Relaxed surfaces of CdAs2 (Pna21)

Miller indices refer to the conventional cell with roughly a = 10.3 Å, b = 5.7 Å, c = 5.5 Å. A slab's termination, or an adsorbate's site, needn't be the most stable one. Unless it was free, the lattice is the bulk crystal's, which may come from another functional.

A (100) slab (16 As and 8 Cd atoms), relaxed in r2SCAN+rVV10:
24
Lattice="5.5446 0 0 0 5.6759 0 0 0 32.9744" pbc="T T F"
As 2.158 5.46 7.205
Cd 3.962 3.61 7.652
As 3.312 1.29 8.68
As 0.669 4.316 8.801
As 5.1 0.339 10.079
Cd 1.43 2.188 10.32
Cd 4.223 5.027 12.345
As 2.325 3.188 12.576
As 3.355 1.429 13.841
As 0.587 4.185 13.977
As 5.092 2.432 15.24
Cd 1.439 0.591 15.471
Cd 4.211 3.429 17.504
As 2.319 5.27 17.734
As 3.359 1.347 18.997
As 0.583 4.267 19.133
As 5.098 0.35 20.398
Cd 1.451 2.189 20.629
Cd 4.202 5.026 22.655
As 2.327 3.177 22.895
As 3.441 1.478 24.173
As 0.539 4.127 24.294
Cd 1.19 0.772 25.323
As 4.93 2.622 25.769

A (110) slab (24 As and 12 Cd atoms), relaxed in r2SCAN+rVV10:
36
Lattice="5.5446 0 0 0 11.7732 0 0 0 28.8763" pbc="T T F"
As 3.475 9.823 8.039
As 0.25 4.104 8.106
Cd 1.378 1.839 8.241
As 2.348 5.421 8.287
Cd 1.691 7.921 8.679
As 2.461 11.588 9.297
As 5.071 9.039 9.76
As 4.981 3.61 10.356
As 3.178 5.269 10.544
Cd 4.286 1.1 10.761
As 0.579 10.955 10.752
Cd 4.159 7.504 11.71
Cd 1.327 4.221 12.107
As 3.309 0.717 13.23
As 0.521 6.523 13.271
Cd 1.366 10.672 13.317
As 2.273 8.222 13.45
As 2.267 2.715 14.061
As 5.039 0.021 14.815
As 5.046 6.288 15.426
As 0.537 2.019 15.646
Cd 4.138 3.838 15.559
As 3.294 7.987 15.605
Cd 4.099 10.289 16.769
Cd 1.386 7.005 17.166
Cd 1.514 1.637 18.115
As 3.351 3.555 18.124
As 0.406 9.241 18.332
As 2.209 10.9 18.52
As 2.299 5.471 19.117
As 5.234 2.921 19.579
Cd 4.463 6.588 20.197
Cd 4.15 0.897 20.636
As 5.12 9.089 20.589
As 0.703 4.687 20.837
As 3.022 10.406 20.771

A (111) slab (24 As and 12 Cd atoms), relaxed in r2SCAN+rVV10 with the first 12 atoms held:
36
Lattice="7.9346 0 0 3.8745 11.051 0 0 0 23.8372" pbc="T T F"
Cd 8.353 8.2 10.892
As 6.41 6.402 11.04
As 2.502 6.5 11.14
As 5.972 2.173 11.558
Cd 4.386 10.099 11.622
Cd 3.333 2.364 11.699
As 4.479 7.51 12.048
Cd 7.3 4.264 12.429
As 2.005 4.499 12.453
As 2.595 0.144 12.945
As 6.503 0.283 12.937
As 8.446 9.837 12.943
As 10.159 7.66 7.07
As 6.453 7.7 7.217
As 2.082 3.438 7.551
Cd 4.284 9.042 7.854
As 8.385 8.668 8.297
Cd 7.674 4.053 8.414
Cd 4.445 0.187 8.542
Cd 3.09 5.615 8.68
As 5.842 5.879 8.741
As 0.509 0.227 9.248
As 2.434 1.744 9.202
As 6.529 1.675 9.203
Cd 4.58 6.554 14.567
As 2.505 4.927 14.78
As 6.683 4.952 14.899
As 2.076 0.794 15.246
Cd 8.368 8.487 15.276
Cd 7.307 1.239 15.406
Cd 3.869 2.642 15.673
As 8.598 5.93 15.988
As 4.477 8.61 16.31
As 10.523 9.823 16.274
As 6.184 3.284 16.579
As 6.466 9.909 16.585

A (201) slab (24 As and 12 Cd atoms), relaxed in r2SCAN+rVV10 with the first 12 atoms held:
36
Lattice="5.6759 0 0 0 15.1447 0 0 0 23.7279" pbc="T T F"
As 4.215 3.698 10.966
As 4.298 11.27 10.966
As 3.213 1.475 11.128
As 5.3 9.047 11.128
As 2.462 5.319 11.191
As 0.376 12.892 11.191
Cd 3.456 7.508 12.247
Cd 5.058 15.081 12.247
Cd 0.618 4.092 12.645
Cd 2.22 11.665 12.645
As 1.46 1.582 12.762
As 1.377 9.154 12.762
As 4.316 0.077 7.238
As 3.056 5.515 7.227
As 4.198 7.649 7.238
As 5.458 13.087 7.227
As 0.112 1.713 7.745
As 2.726 9.285 7.745
Cd 4.886 4.077 8.423
Cd 3.628 11.649 8.423
Cd 2.096 0.545 8.934
Cd 0.742 8.117 8.934
As 1.408 5.57 8.97
As 1.43 13.142 8.97
As 4.341 7.187 14.718
As 4.173 14.759 14.718
As 5.302 4.932 14.927
As 3.212 12.505 14.927
As 2.459 1.278 14.991
As 0.379 8.85 14.991
Cd 3.016 3.835 15.664
Cd 5.498 11.407 15.664
Cd 2.085 7.119 16.088
Cd 0.753 14.691 16.088
As 1.01 4.924 16.942
As 1.828 12.496 16.942
